Relaxed structures from a DFT study of these cases:
- W on In's site with added H near the interface of amorphous Al2O3 on bixbyite In2O3(001)
- W on In's site near the interface of amorphous Al2O3 on bixbyite In2O3(001)

They can include metastable forms and reference structures, such as a clean host or a free molecule. Learned potentials proposed many of the starting structures, and made any amorphous part.

A periodic cell (Al44HIn47O138W, charge +3, net moment 1 μB), relaxed in r2SCAN:
231
Lattice="10.1571 0 0 0 10.1571 0 0 0 26.5713" pbc="T T T"
O 6.506 4.047 0.12
O 2.013 4.53 0.298
O 3.913 9.502 0.329
In 2.722 7.805 0.951
In 7.908 2.72 1.109
In 0.12 4.979 1.096
In 7.64 7.785 1.139
In 0.25 9.87 1.059
In 5.328 0.593 1.233
In 2.736 2.786 1.246
In 5.397 5.451 1.275
O 9.345 1.267 2.09
O 1.236 6.461 2.131
O 6.339 9.118 2.128
O 4.235 4.049 2.228
O 4.043 6.811 2.33
O 1.749 9.191 2.402
O 3.697 1.346 2.54
O 8.766 4.153 2.479
O 6.836 6.367 2.528
O 9.107 8.686 2.463
O 6.536 1.761 2.62
O 1.398 3.648 2.685
In 7.852 0.14 3.308
In 2.688 5.261 3.295
In 0.504 7.777 3.631
In 4.945 2.685 3.75
In 9.999 2.686 3.668
In 5.547 7.777 3.652
In 2.689 0.164 3.974
In 7.814 5.234 4.05
O 4.029 8.732 4.75
O 1.365 1.706 4.822
O 6.461 3.689 4.83
O 9.134 6.819 4.803
O 8.763 1.274 4.87
O 3.674 4.149 4.902
O 1.752 6.357 4.872
O 6.819 9.203 4.852
O 6.34 6.447 5.237
O 1.272 9.114 5.201
O 4.118 1.345 5.274
O 9.222 4.035 5.26
In 0.17 0.496 6.192
In 2.696 2.711 6.19
In 7.792 2.696 6.203
In 5.237 4.903 6.211
In 0.179 5.589 6.188
In 2.692 7.779 6.179
In 7.776 7.781 6.182
In 5.249 9.966 6.173
O 6.352 1.353 7.172
O 1.267 4.047 7.201
O 4.117 6.435 7.185
O 9.206 9.123 7.173
O 3.665 9.2 7.53
O 1.72 1.288 7.572
O 6.805 4.11 7.572
O 8.747 6.358 7.569
O 1.359 6.818 7.638
O 6.439 8.737 7.625
O 9.112 1.738 7.654
O 4.027 3.66 7.667
In 7.77 0.157 8.359
In 2.689 5.236 8.379
In 0.496 2.702 8.726
In 5.566 2.678 8.724
In 4.886 7.784 8.697
In 9.969 7.78 8.714
In 2.689 0.16 9.051
In 7.776 5.229 9.071
O 6.785 1.238 9.929
O 4.018 1.717 9.923
O 3.637 6.368 9.929
O 6.415 6.808 9.879
O 1.341 8.753 9.877
O 8.735 9.208 9.929
O 9.127 3.651 9.954
O 1.721 4.124 9.968
O 1.233 1.354 10.341
O 6.367 4.037 10.316
O 4.108 9.134 10.293
O 9.185 6.42 10.353
In 7.751 2.651 11.231
In 5.201 5.572 11.183
In 2.716 7.817 11.236
In 7.754 7.795 11.223
In 5.202 0.493 11.271
In 2.641 2.659 11.283
In 0.171 4.894 11.251
In 0.139 9.967 11.253
O 4.088 4.025 12.132
O 6.29 9.067 12.23
O 1.3 6.428 12.253
O 9.169 1.333 12.357
O 6.408 1.755 12.621
O 6.854 6.246 12.648
O 4.087 6.856 12.647
O 9.126 8.729 12.639
O 1.28 3.671 12.746
O 1.724 9.183 12.669
O 3.541 1.306 12.825
O 8.577 4.044 12.82
In 2.741 5.281 13.332
In 7.704 0.07 13.379
In 4.854 2.736 13.724
In 0.503 7.744 13.724
In 9.991 2.624 13.844
In 5.479 7.791 13.906
W 7.782 5.338 14.044
In 2.544 0.082 14.29
O 9.074 6.467 14.316
O 3.9 4.319 14.789
O 7.088 8.813 14.809
O 4.157 9.054 15.037
O 5.59 1.349 15.135
O 0.983 1.382 15.107
O 6.852 3.587 15.077
O 6.201 6.017 15.082
O 2.075 6.32 15.163
O 8.556 1.049 15.251
O 9.287 4.119 15.426
O 0.998 8.868 15.478
Al 7.088 1.894 15.8
H 8.457 3.758 15.774
Al 4.702 0.18 16.129
Al 10.068 0.153 16.137
Al 3.025 4.929 16.211
O 1.563 3.874 16.344
Al 5.998 4.7 16.254
O 3.247 1.109 16.355
Al 7.369 8.911 16.49
Al 1.589 7.354 16.606
Al 1.842 2.079 16.784
Al 0.081 4.802 16.807
O 9.008 9.135 17.047
O 0.033 6.529 17.092
O 6.165 10.107 17.143
O 4.583 4.118 17.154
O 7.4 4.91 17.398
O 6.8 7.595 17.438
O 7.226 2.205 17.52
O 2.794 6.149 17.529
O 0.575 1.045 17.571
O 1.389 8.42 18.092
O 9.685 3.88 18.26
Al 7.468 6.324 18.435
Al 9.789 8.131 18.395
O 2.357 2.815 18.451
Al 7.927 3.505 18.47
O 4.204 8.695 18.523
Al 4.098 3.192 18.605
Al 6.529 0.902 18.695
Al 5.793 8.215 18.827
Al 0.711 0.648 19.332
O 4.932 1.73 19.254
Al 0.951 3.528 19.349
Al 2.857 5.831 19.252
Al 2.679 8.744 19.283
O 8.82 6.945 19.423
O 6.108 6.609 19.523
O 6.757 9.48 19.573
O 6.849 3.98 19.743
O 4.023 4.543 19.75
O 9.678 9.499 19.653
O 2.383 0.248 19.83
O 7.712 1.516 19.958
O 1.445 5.054 19.988
O 0.261 2.154 20.192
O 2.524 7.261 20.271
Al 8.192 9.867 20.694
Al 3.969 0.987 20.779
Al 6.014 5.394 20.81
Al 6.574 2.6 20.965
Al 8.615 6.83 21.294
O 3.196 2.49 21.548
Al 3.871 4.267 21.591
O 4.532 6.137 21.586
O 5.613 1.23 21.689
Al 9.346 2.267 21.658
Al 1.697 6.228 21.66
O 5.569 3.898 21.838
O 7.453 5.658 21.787
O 7.847 8.391 21.779
O 3.82 9.491 21.762
O 9.171 0.535 22.024
O 10.109 6.216 22.022
O 7.841 2.947 22.127
Al 4.066 7.696 22.261
O 0.199 3.435 22.497
O 2.425 4.716 22.467
Al 1.869 2.87 22.794
O 2.424 7.413 22.84
O 1.517 0.99 22.901
Al 2.971 0.009 23.179
Al 7.046 4.202 23.181
Al 0.044 0.089 23.411
Al 10.026 4.999 23.416
Al 6.973 8.332 23.396
Al 5.774 1.2 23.465
O 5.258 7.812 23.587
O 0.148 8.59 23.948
O 6.96 10.064 23.976
O 4.144 0.956 24.085
O 6.232 2.735 24.172
O 8.522 4.68 24.212
O 6.207 5.413 24.174
O 8.009 7.398 24.438
O 0.944 5.902 24.547
O 1.717 3.215 24.564
Al 1.801 7.737 24.555
O 2.532 9.386 24.641
O 9.542 1.108 24.759
Al 4.899 6.383 24.894
O 4.146 4.596 25.201
Al 2.381 4.927 25.219
Al 7.553 5.825 25.288
Al 7.978 0.405 25.377
Al 9.494 7.817 25.409
O 3.187 6.824 25.453
Al 0.526 2.306 25.56
Al 5.303 3.289 25.57
Al 3.273 0.506 25.734
O 6.078 6.747 26.3
O 0.932 8.103 26.314
O 8.662 9.195 26.304
O 4.257 2.034 26.417
O 1.638 1.21 26.506
O 6.982 1.208 26.515
O 9.641 3.259 26.559
O 8.849 6.377 26.552

A periodic cell (Al44HIn47O138W, charge +3, net moment 1 μB), relaxed in r2SCAN:
231
Lattice="10.1571 0 0 0 10.1571 0 0 0 26.5713" pbc="T T T"
O 9.645 3.236 0
O 8.842 6.337 0.023
O 6.539 4.059 0.076
O 2.012 4.502 0.312
O 3.912 9.481 0.327
In 2.725 7.782 0.962
In 7.912 2.701 1.112
In 0.125 4.954 1.123
In 0.252 9.844 1.07
In 5.328 0.574 1.232
In 7.645 7.762 1.163
In 2.743 2.764 1.254
In 5.401 5.432 1.289
O 9.348 1.247 2.086
O 1.249 6.444 2.139
O 6.343 9.102 2.131
O 4.248 4.023 2.224
O 4.048 6.791 2.344
O 1.76 9.175 2.403
O 3.707 1.327 2.539
O 8.767 4.127 2.488
O 6.84 6.342 2.539
O 9.117 8.667 2.474
O 6.544 1.745 2.609
O 1.407 3.633 2.694
In 7.86 0.125 3.315
In 2.7 5.244 3.309
In 0.52 7.761 3.644
In 10.01 2.666 3.677
In 5.558 7.76 3.667
In 4.961 2.668 3.756
In 2.704 0.148 3.982
In 7.831 5.218 4.064
O 1.385 1.693 4.825
O 6.48 3.671 4.832
O 9.151 6.802 4.804
O 4.043 8.721 4.755
O 8.779 1.259 4.87
O 3.696 4.134 4.901
O 1.769 6.346 4.881
O 6.834 9.186 4.852
O 6.36 6.433 5.243
O 1.291 9.101 5.205
O 4.136 1.33 5.272
O 9.245 4.021 5.265
In 0.194 0.486 6.2
In 2.719 2.699 6.196
In 7.815 2.685 6.212
In 5.258 4.888 6.219
In 0.2 5.577 6.202
In 2.712 7.768 6.193
In 7.8 7.768 6.189
In 5.269 9.957 6.181
O 6.376 1.345 7.168
O 1.299 4.039 7.206
O 4.139 6.424 7.187
O 9.233 9.109 7.172
O 3.69 9.191 7.535
O 1.752 1.277 7.574
O 9.146 1.725 7.648
O 6.833 4.105 7.571
O 8.776 6.351 7.567
O 6.464 8.731 7.62
O 4.054 3.647 7.667
O 1.387 6.808 7.65
In 7.802 0.144 8.355
In 2.719 5.226 8.395
In 0.532 2.694 8.73
In 5.599 2.676 8.731
In 4.918 7.77 8.698
In 10 7.775 8.728
In 2.723 0.159 9.061
In 7.808 5.225 9.074
O 6.829 1.236 9.907
O 4.054 1.716 9.936
O 9.166 3.65 9.924
O 3.681 6.354 9.94
O 6.455 6.808 9.863
O 1.373 8.761 9.882
O 8.769 9.208 9.934
O 1.756 4.117 9.983
O 1.273 1.356 10.345
O 6.398 4.025 10.318
O 9.228 6.418 10.345
O 4.149 9.126 10.288
In 5.262 0.475 11.249
In 7.817 2.639 11.218
In 5.261 5.577 11.202
In 2.747 7.814 11.231
In 7.796 7.784 11.231
In 2.676 2.66 11.303
In 0.195 4.883 11.269
In 0.165 9.985 11.268
O 4.13 4.034 12.181
O 1.334 6.433 12.238
O 6.341 9.066 12.241
O 9.228 1.36 12.388
O 6.468 1.723 12.575
O 6.907 6.232 12.598
O 9.153 8.746 12.647
O 8.65 4.088 12.728
O 4.119 6.875 12.651
O 1.759 9.183 12.668
O 3.592 1.31 12.83
O 1.354 3.681 12.781
In 2.784 5.306 13.332
In 7.745 0.082 13.418
In 4.942 2.712 13.679
In 0.528 7.743 13.708
In 10.024 2.685 13.911
In 5.531 7.823 13.892
W 7.85 5.314 14.021
In 2.581 0.08 14.28
O 9.106 6.489 14.308
O 6.69 3.675 14.813
O 4.063 4.488 14.862
O 7.101 8.85 14.867
O 6.274 6.12 15.033
O 4.215 9.118 15.023
O 1.036 1.338 15.104
O 5.767 1.369 15.12
O 2.05 6.286 15.146
O 8.622 1.084 15.241
O 9.128 4.073 15.323
O 1.002 8.832 15.489
Al 7.255 2.152 15.658
Al 5.654 4.708 15.93
Al 10.071 0.123 16.121
Al 4.796 0.265 16.081
Al 2.946 4.933 16.221
O 3.343 1.203 16.338
O 1.527 3.831 16.26
H 7.758 5.47 16.482
Al 10.123 4.713 16.635
Al 1.526 7.316 16.594
Al 7.345 8.885 16.557
Al 1.849 2.047 16.743
O 10.142 6.454 17.05
O 9.005 9.114 17.058
O 4.496 4.123 17.167
O 7.23 5.052 17.184
O 6.113 10.062 17.253
O 7.098 2.355 17.377
O 2.744 6.159 17.518
O 0.594 1 17.552
O 6.806 7.618 17.606
O 1.364 8.345 18.118
O 9.595 3.865 18.158
O 2.273 2.816 18.423
Al 9.746 8.038 18.378
Al 7.861 3.497 18.512
Al 6.51 1.074 18.612
Al 4.003 3.204 18.592
Al 7.255 6.244 18.662
O 4.225 8.848 18.743
Al 5.857 8.453 18.92
Al 2.739 5.816 19.229
Al 0.69 0.641 19.309
O 4.892 1.796 19.285
Al 0.837 3.539 19.262
Al 2.64 8.724 19.327
O 6.992 4.661 19.514
O 8.777 6.925 19.473
O 6.902 9.749 19.638
O 7.571 2.094 19.707
O 3.917 4.564 19.726
O 9.708 9.449 19.662
O 6.073 6.961 19.834
O 2.326 0.24 19.864
O 1.327 5.046 19.954
O 0.187 2.152 20.144
O 2.503 7.22 20.304
Al 3.923 0.937 20.755
Al 8.306 9.626 20.765
Al 5.999 5.529 20.892
Al 6.491 2.508 21.056
Al 8.62 6.718 21.315
Al 3.842 4.248 21.545
Al 9.332 2.274 21.633
O 3.201 2.448 21.568
O 5.571 3.882 21.644
O 5.603 1.136 21.712
O 4.475 6.058 21.698
Al 1.672 6.191 21.679
O 7.889 8.285 21.847
O 3.773 9.457 21.779
O 7.426 5.634 21.925
O 9.113 0.531 21.982
O 7.814 2.927 22.111
O 10.098 6.148 22.068
Al 4.026 7.667 22.271
O 2.382 4.665 22.431
O 0.172 3.393 22.515
Al 1.854 2.848 22.786
O 1.474 0.964 22.89
O 2.386 7.382 22.862
Al 7.079 4.194 23.2
Al 2.931 10.144 23.184
Al 0.004 0.073 23.408
Al 6.968 8.255 23.444
Al 5.75 1.126 23.495
Al 10.029 4.946 23.466
O 5.245 7.769 23.589
O 0.102 8.577 23.953
O 6.955 10.005 23.994
O 4.117 0.917 24.095
O 6.188 2.709 24.117
O 6.193 5.35 24.209
O 8.524 4.617 24.261
O 7.99 7.324 24.492
O 1.691 3.203 24.559
O 0.931 5.879 24.579
Al 1.78 7.716 24.575
O 2.496 9.369 24.65
O 9.517 1.093 24.752
Al 4.884 6.347 24.9
O 4.123 4.57 25.192
Al 2.368 4.909 25.239
Al 7.973 0.369 25.391
Al 7.528 5.739 25.361
Al 9.475 7.774 25.428
Al 5.303 3.282 25.548
O 3.176 6.804 25.466
Al 0.516 2.283 25.563
Al 3.259 0.484 25.742
O 6.054 6.72 26.313
O 0.918 8.074 26.319
O 8.653 9.166 26.319
O 4.262 2.023 26.411
O 1.633 1.19 26.504
O 6.97 1.207 26.495

A periodic cell (Al44HIn47O138W, charge +4), relaxed in HSE06:
231
Lattice="10.1571 0 0 0 10.1571 0 0 0 26.5713" pbc="T T T"
O 9.648 3.254 0.005
O 8.856 6.377 0.025
O 6.524 4.055 0.114
O 2.004 4.508 0.309
O 3.912 9.513 0.331
In 2.734 7.812 0.959
In 7.916 2.715 1.108
In 0.129 4.966 1.118
In 0.256 9.873 1.076
In 5.336 0.592 1.223
In 2.756 2.785 1.249
In 7.657 7.784 1.168
In 5.408 5.447 1.291
O 9.347 1.262 2.094
O 1.244 6.454 2.14
O 6.348 9.118 2.129
O 4.246 4.05 2.231
O 4.048 6.807 2.334
O 1.754 9.188 2.401
O 3.711 1.345 2.536
O 8.774 4.14 2.485
O 6.84 6.363 2.538
O 9.117 8.692 2.482
O 6.541 1.751 2.61
O 1.416 3.639 2.695
In 7.855 0.143 3.308
In 2.695 5.256 3.293
In 0.514 7.769 3.628
In 5.556 7.776 3.648
In 4.956 2.68 3.74
In 10.013 2.679 3.661
In 2.703 0.161 3.963
In 7.827 5.228 4.046
O 4.043 8.732 4.746
O 1.377 1.694 4.817
O 6.472 3.685 4.82
O 9.147 6.807 4.804
O 6.828 9.196 4.849
O 8.78 1.27 4.864
O 3.689 4.141 4.897
O 1.763 6.351 4.871
O 6.354 6.442 5.232
O 1.29 9.107 5.191
O 4.128 1.339 5.263
O 9.232 4.031 5.252
In 0.185 0.489 6.17
In 2.709 2.702 6.169
In 7.808 2.695 6.181
In 5.251 4.897 6.189
In 0.19 5.581 6.173
In 2.704 7.775 6.16
In 7.787 7.771 6.166
In 5.259 9.961 6.153
O 6.371 1.347 7.139
O 1.278 4.037 7.185
O 4.13 6.429 7.171
O 9.221 9.117 7.156
O 3.678 9.189 7.523
O 1.731 1.277 7.565
O 9.128 1.735 7.637
O 4.043 3.656 7.645
O 6.821 4.103 7.556
O 8.764 6.359 7.572
O 1.371 6.81 7.623
O 6.453 8.731 7.614
In 7.79 0.152 8.307
In 2.702 5.228 8.329
In 0.516 2.682 8.7
In 5.578 2.663 8.678
In 4.894 7.782 8.665
In 9.991 7.782 8.687
In 2.696 0.145 9.034
In 7.788 5.222 9.052
O 6.799 1.214 9.87
O 4.036 1.693 9.887
O 1.759 4.102 9.926
O 3.622 6.368 9.899
O 6.412 6.801 9.878
O 1.347 8.747 9.883
O 8.762 9.225 9.905
O 9.154 3.641 9.959
O 1.246 1.341 10.342
O 6.388 4.023 10.278
O 9.189 6.418 10.347
O 4.122 9.118 10.284
In 5.163 5.53 11.09
In 5.234 0.475 11.218
In 2.674 2.643 11.246
In 7.766 2.595 11.168
In 0.238 4.899 11.164
In 2.732 7.809 11.219
In 7.759 7.844 11.152
In 0.138 9.965 11.253
O 4.099 4.012 12.099
O 1.324 6.4 12.242
O 6.309 9.044 12.245
O 9.168 1.325 12.388
O 6.412 1.724 12.525
O 6.92 6.18 12.576
O 4.144 6.838 12.623
O 9.098 8.704 12.632
O 1.236 3.652 12.69
O 1.713 9.133 12.667
O 3.586 1.304 12.786
O 8.411 4.051 12.799
In 2.776 5.252 13.301
In 7.658 0.068 13.465
In 4.91 2.692 13.727
In 0.441 7.686 13.663
In 10.114 2.512 13.857
W 7.639 5.253 13.925
In 5.446 7.844 13.909
In 2.618 0.055 14.194
O 9.012 6.26 14.385
O 3.826 4.201 14.743
O 6.662 3.741 14.847
O 7.075 8.742 14.864
O 6.158 6.051 14.997
O 4.242 9.203 14.977
O 1.084 1.186 15.08
O 5.982 1.37 15.058
O 2.156 6.26 15.12
O 8.658 0.869 15.258
O 9.03 3.502 15.381
O 0.903 8.653 15.484
Al 7.509 2.236 15.642
Al 4.9 0.352 16.01
Al 10.088 0.005 16.12
H 9.439 6.485 16.091
O 1.481 3.707 16.18
Al 5.948 4.748 16.226
Al 2.935 4.831 16.153
O 3.449 1.28 16.271
Al 10.013 4.339 16.581
Al 1.521 7.202 16.565
Al 7.323 8.873 16.557
Al 1.897 1.971 16.716
O 10.096 6.164 16.732
O 4.521 4.17 17.116
O 8.992 9.037 17.099
O 7.399 4.986 17.231
O 6.106 10.05 17.245
O 7.111 2.341 17.348
O 0.661 0.902 17.534
O 2.592 6.007 17.505
O 6.781 7.579 17.565
O 1.278 8.209 18.113
O 9.613 3.757 18.193
O 2.278 2.8 18.381
Al 4.008 3.21 18.549
Al 7.822 3.543 18.482
Al 6.51 1.085 18.596
Al 7.324 6.216 18.618
Al 9.701 8.256 18.559
O 4.196 8.68 18.661
Al 5.854 8.419 18.89
O 4.879 1.794 19.243
Al 2.7 5.792 19.232
Al 0.751 0.701 19.33
Al 0.866 3.529 19.277
Al 2.631 8.676 19.29
O 8.833 6.974 19.453
O 7.053 4.677 19.592
O 6.892 9.746 19.612
O 7.555 2.105 19.689
O 3.909 4.558 19.687
O 9.704 9.585 19.735
O 2.368 0.202 19.816
O 6.17 6.971 19.822
O 1.317 5.02 19.979
O 0.24 2.164 20.191
O 2.454 7.207 20.288
Al 3.961 0.969 20.762
Al 8.25 9.726 20.813
Al 6.042 5.575 20.904
Al 6.525 2.58 21.048
Al 8.627 6.766 21.319
Al 3.858 4.277 21.509
O 3.213 2.467 21.551
O 5.58 3.93 21.649
O 4.481 6.111 21.631
O 5.641 1.19 21.695
Al 9.363 2.317 21.671
Al 1.689 6.214 21.702
O 7.897 8.337 21.847
O 3.805 9.492 21.776
O 9.097 0.589 22.027
O 7.437 5.703 21.97
O 7.845 2.998 22.099
O 10.108 6.186 22.065
Al 4.051 7.694 22.279
O 2.422 4.689 22.428
O 0.201 3.436 22.54
Al 1.883 2.881 22.794
O 1.486 0.991 22.878
O 2.411 7.417 22.861
Al 2.947 0.02 23.177
Al 7.098 4.235 23.216
Al 0.023 0.106 23.426
Al 6.977 8.287 23.449
Al 5.764 1.168 23.488
Al 10.038 4.991 23.469
O 5.263 7.781 23.592
O 0.121 8.608 23.96
O 6.959 10.038 23.994
O 4.131 0.951 24.084
O 6.205 2.744 24.117
O 6.205 5.375 24.234
O 8.54 4.665 24.273
O 8.005 7.376 24.5
O 1.722 3.218 24.566
O 0.964 5.903 24.565
Al 1.8 7.747 24.578
O 2.511 9.405 24.643
O 9.534 1.119 24.767
Al 4.897 6.37 24.922
O 4.138 4.605 25.219
Al 2.382 4.927 25.245
Al 7.985 0.395 25.392
Al 7.547 5.8 25.356
Al 9.494 7.82 25.438
O 3.191 6.835 25.478
Al 0.535 2.314 25.573
Al 5.315 3.308 25.554
Al 3.268 0.515 25.74
O 6.074 6.738 26.327
O 0.936 8.107 26.32
O 8.67 9.201 26.333
O 4.269 2.043 26.408
O 1.641 1.216 26.516
O 6.98 1.222 26.5

A periodic cell (Al44HIn47O138W, charge +3, net moment 1 μB), relaxed in HSE06:
231
Lattice="10.1571 0 0 0 10.1571 0 0 0 26.5713" pbc="T T T"
O 9.64 3.251 0.005
O 8.853 6.376 0.023
O 6.514 4.047 0.121
O 1.996 4.498 0.303
O 3.908 9.509 0.33
In 2.727 7.808 0.965
In 7.91 2.709 1.115
In 0.126 4.957 1.128
In 0.252 9.871 1.083
In 5.33 0.587 1.229
In 7.656 7.779 1.174
In 2.752 2.782 1.254
In 5.406 5.444 1.297
O 9.342 1.26 2.094
O 1.242 6.451 2.139
O 6.345 9.112 2.128
O 4.24 4.045 2.232
O 4.045 6.802 2.334
O 1.752 9.185 2.402
O 3.704 1.34 2.538
O 8.768 4.136 2.487
O 6.839 6.359 2.54
O 9.116 8.688 2.482
O 6.535 1.745 2.611
O 1.407 3.639 2.692
In 7.851 0.138 3.317
In 2.693 5.251 3.305
In 0.512 7.764 3.639
In 10.01 2.675 3.675
In 5.554 7.772 3.66
In 4.951 2.676 3.751
In 2.7 0.155 3.977
In 7.822 5.222 4.059
O 4.037 8.726 4.748
O 1.376 1.69 4.821
O 6.47 3.679 4.82
O 9.142 6.802 4.801
O 6.824 9.189 4.848
O 8.777 1.267 4.862
O 3.686 4.133 4.897
O 1.758 6.349 4.871
O 6.35 6.435 5.232
O 1.286 9.103 5.193
O 4.127 1.332 5.264
O 9.23 4.026 5.254
In 0.182 0.483 6.188
In 2.708 2.696 6.188
In 7.804 2.686 6.197
In 5.245 4.892 6.205
In 0.187 5.576 6.19
In 2.699 7.767 6.18
In 7.785 7.768 6.179
In 5.255 9.956 6.172
O 6.37 1.342 7.147
O 1.283 4.032 7.187
O 4.121 6.423 7.174
O 9.216 9.107 7.163
O 6.817 4.102 7.548
O 3.673 9.185 7.525
O 1.733 1.271 7.566
O 9.133 1.718 7.63
O 8.758 6.349 7.558
O 1.365 6.803 7.629
O 6.444 8.729 7.61
O 4.041 3.651 7.651
In 7.787 0.143 8.337
In 2.696 5.22 8.369
In 0.514 2.681 8.715
In 5.583 2.667 8.702
In 4.894 7.771 8.684
In 9.978 7.763 8.712
In 2.695 0.141 9.05
In 7.786 5.217 9.056
O 6.806 1.23 9.88
O 4.036 1.692 9.888
O 9.138 3.629 9.908
O 1.725 4.104 9.948
O 3.649 6.355 9.907
O 6.423 6.802 9.86
O 1.345 8.739 9.877
O 8.747 9.193 9.914
O 1.252 1.331 10.338
O 6.383 4.027 10.272
O 9.192 6.403 10.333
O 4.117 9.117 10.282
In 5.237 0.476 11.229
In 7.772 2.635 11.198
In 0.157 4.854 11.239
In 5.217 5.554 11.154
In 2.724 7.79 11.216
In 7.76 7.789 11.206
In 2.679 2.651 11.251
In 0.129 9.956 11.251
O 4.119 4.012 12.098
O 1.306 6.385 12.234
O 6.311 9.059 12.235
O 9.168 1.304 12.365
O 6.421 1.734 12.533
O 6.877 6.227 12.605
O 4.1 6.847 12.619
O 9.106 8.705 12.636
O 1.292 3.625 12.702
O 8.587 4.062 12.721
O 1.713 9.135 12.657
O 3.605 1.299 12.78
In 2.771 5.247 13.287
In 7.661 0.072 13.449
In 4.92 2.705 13.724
In 0.455 7.687 13.659
In 10.059 2.559 13.822
In 5.494 7.789 13.881
W 7.718 5.258 13.996
In 2.622 0.055 14.184
O 9.107 6.282 14.396
O 3.81 4.201 14.742
O 6.644 3.713 14.829
O 7.09 8.764 14.858
O 6.156 6.072 15.019
O 4.25 9.18 14.953
O 1.084 1.22 15.061
O 5.968 1.353 15.064
O 2.149 6.269 15.125
O 8.665 0.916 15.239
O 9.006 3.584 15.374
O 0.918 8.681 15.485
Al 7.479 2.243 15.628
Al 4.893 0.323 15.994
H 9.492 6.49 16.039
Al 10.092 0.037 16.094
Al 2.937 4.851 16.145
O 1.479 3.73 16.2
Al 5.954 4.756 16.194
O 3.446 1.26 16.283
Al 7.331 8.873 16.545
Al 10.012 4.374 16.581
Al 1.529 7.223 16.559
Al 1.897 1.983 16.688
O 10.092 6.202 16.755
O 4.527 4.176 17.108
O 8.995 9.07 17.09
O 7.125 2.324 17.35
O 7.373 4.969 17.26
O 6.095 10.03 17.253
O 0.662 0.921 17.522
O 2.607 6.029 17.507
O 6.812 7.584 17.572
O 1.282 8.222 18.116
O 9.614 3.775 18.193
O 2.286 2.798 18.38
Al 4.015 3.213 18.529
Al 7.821 3.545 18.474
Al 9.698 8.261 18.537
Al 6.517 1.08 18.585
Al 7.325 6.208 18.618
O 4.202 8.679 18.683
Al 5.864 8.423 18.875
O 4.89 1.805 19.248
Al 2.715 5.796 19.227
Al 0.755 0.708 19.309
Al 0.873 3.533 19.26
Al 2.629 8.679 19.288
O 8.835 6.981 19.454
O 7.071 4.667 19.621
O 6.894 9.747 19.615
O 7.566 2.098 19.69
O 3.919 4.554 19.684
O 9.708 9.59 19.724
O 2.369 0.206 19.816
O 6.167 6.965 19.814
O 1.332 5.019 19.979
O 0.246 2.169 20.18
O 2.457 7.209 20.29
Al 3.96 0.971 20.751
Al 8.257 9.729 20.801
Al 6.041 5.575 20.902
Al 6.52 2.588 21.032
Al 8.623 6.768 21.31
Al 3.855 4.274 21.504
Al 9.353 2.323 21.646
O 3.211 2.465 21.553
O 4.477 6.109 21.629
O 5.638 1.197 21.693
O 5.578 3.933 21.661
Al 1.685 6.207 21.688
O 7.902 8.343 21.844
O 3.804 9.493 21.777
O 9.097 0.595 22.02
O 7.428 5.719 21.98
O 7.838 3.001 22.094
O 10.104 6.183 22.059
Al 4.043 7.693 22.272
O 2.419 4.686 22.427
O 0.193 3.434 22.531
Al 1.875 2.88 22.786
O 1.484 0.991 22.882
O 2.405 7.41 22.857
Al 2.947 0.023 23.175
Al 7.089 4.236 23.211
Al 0.016 0.111 23.419
Al 6.974 8.285 23.44
Al 5.763 1.171 23.482
Al 10.033 4.989 23.461
O 5.259 7.778 23.586
O 0.118 8.613 23.959
O 6.956 10.037 23.991
O 4.132 0.951 24.085
O 6.204 2.743 24.121
O 6.201 5.371 24.238
O 8.535 4.667 24.268
O 8.001 7.379 24.498
O 1.711 3.217 24.56
O 0.958 5.9 24.561
Al 1.797 7.745 24.574
O 2.515 9.4 24.638
O 9.528 1.119 24.765
Al 4.892 6.366 24.921
O 4.132 4.599 25.214
Al 2.375 4.923 25.24
Al 7.979 0.392 25.392
Al 7.546 5.804 25.352
Al 9.491 7.822 25.436
O 3.186 6.83 25.476
Al 0.529 2.312 25.572
Al 5.31 3.304 25.556
Al 3.265 0.511 25.739
O 6.069 6.733 26.326
O 0.935 8.106 26.316
O 8.667 9.201 26.333
O 4.263 2.039 26.409
O 1.637 1.214 26.512
O 6.974 1.217 26.501
